Relaxed point defects in CaHf7S12 (Cmcm)

Each is one defect in a periodic cell, named by the atoms that it adds and removes. Nearby atoms may have rearranged, and its site needn't be the most stable one. Unless it was free, the lattice is the bulk crystal's, which may come from another functional.

One interstitial He atom (Ca6HeHf42S72), relaxed in r2SCAN with the lattice free:
121
Lattice="10.8051 -0.0001 0 16.2076 9.3643 0 32.4152 18.7286 25.4465" pbc="T T T"
Hf 10.81 6.245 0.222
S 14.402 2.085 1.45
S 12.689 5.164 1.353
S 19.74 5.166 1.363
S 21.615 8.415 1.371
S 10.813 2.048 1.489
S 7.222 2.086 1.452
S 16.216 5.22 1.458
S 17.997 8.341 1.488
S 25.24 8.341 1.485
Hf 7.314 4.225 2.939
Hf 14.305 4.228 2.932
Hf 10.816 4.282 2.856
Hf 12.514 7.222 2.866
Hf 19.914 7.226 2.874
Hf 21.616 10.322 2.931
Hf 16.215 7.229 2.968
Hf 18.093 10.444 2.97
Hf 25.143 10.443 2.969
S 32.412 12.513 4.332
S 14.39 6.273 4.45
S 19.813 9.331 4.449
S 23.423 9.317 4.436
S 27.02 9.376 4.402
S 25.263 12.511 4.434
S 28.791 12.509 4.442
S 10.813 6.233 4.463
S 18.036 6.271 4.455
Ca 16.203 5.151 6.356
Ca 21.618 8.334 6.356
Ca 27.03 11.434 6.356
He 23.39 11.461 6.356
S 10.813 6.233 8.249
S 14.39 6.273 8.261
S 18.036 6.271 8.256
S 19.813 9.331 8.263
S 23.423 9.317 8.275
S 27.02 9.376 8.309
S 25.263 12.511 8.277
S 28.791 12.509 8.27
S 32.412 12.513 8.38
Hf 16.215 7.229 9.743
Hf 18.093 10.444 9.741
Hf 25.143 10.443 9.743
Hf 21.616 10.322 9.781
Hf 23.522 13.589 9.772
Hf 30.513 13.592 9.78
Hf 28.722 16.586 9.846
Hf 36.122 16.59 9.837
Hf 27.023 13.647 9.855
S 17.997 8.341 11.223
S 25.24 8.341 11.226
S 27.021 11.412 11.223
S 21.615 8.415 11.34
S 23.429 11.45 11.259
S 30.61 11.449 11.261
S 35.947 14.53 11.348
S 32.424 14.585 11.253
S 28.896 14.529 11.358
Hf 27.018 15.609 12.49
Hf 21.617 12.489 12.721
Hf 32.423 18.733 12.961
S 18.091 10.449 14.1
S 25.144 10.448 14.099
S 32.422 16.563 14.108
S 23.428 13.527 14.188
S 30.612 13.527 14.188
S 27.019 13.561 14.224
S 28.802 16.638 14.221
S 36.041 16.638 14.221
S 37.825 19.76 14.196
Hf 34.125 17.751 15.609
Hf 41.525 17.751 15.609
Hf 43.228 20.697 15.6
Hf 28.896 14.534 15.701
Hf 35.948 14.534 15.702
Hf 32.422 14.657 15.667
Hf 37.824 17.748 15.7
Hf 35.919 20.753 15.675
Hf 39.73 20.752 15.675
S 27.02 15.603 17.133
S 37.825 21.837 17.077
S 30.615 15.645 17.18
S 34.23 15.645 17.181
S 36.003 18.704 17.187
S 39.646 18.704 17.187
S 43.227 18.744 17.201
S 41.456 21.836 17.178
S 44.999 21.836 17.179
Ca 32.422 16.632 19.079
Ca 37.825 19.833 19.079
Ca 43.227 22.912 19.079
S 27.02 15.603 21.025
S 30.615 15.645 20.978
S 34.23 15.645 20.977
S 36.003 18.704 20.971
S 39.646 18.704 20.971
S 43.227 18.744 20.957
S 41.456 21.836 20.979
S 44.999 21.836 20.979
S 37.825 21.837 21.081
Hf 37.824 17.748 22.458
Hf 34.125 17.751 22.548
Hf 41.525 17.751 22.549
Hf 35.919 20.753 22.483
Hf 39.73 20.752 22.483
Hf 45.103 23.899 22.456
Hf 52.156 23.899 22.456
Hf 48.63 24.022 22.49
Hf 43.228 20.697 22.558
S 43.227 22.926 23.933
S 45.01 26.002 23.937
S 52.249 26.002 23.937
S 37.825 19.76 23.962
S 39.636 22.891 23.97
S 46.819 22.891 23.97
S 34.299 19.813 24.058
S 41.352 19.813 24.058
S 48.63 25.927 24.05
Hf 32.423 18.733 25.197
Hf 37.825 21.853 25.437
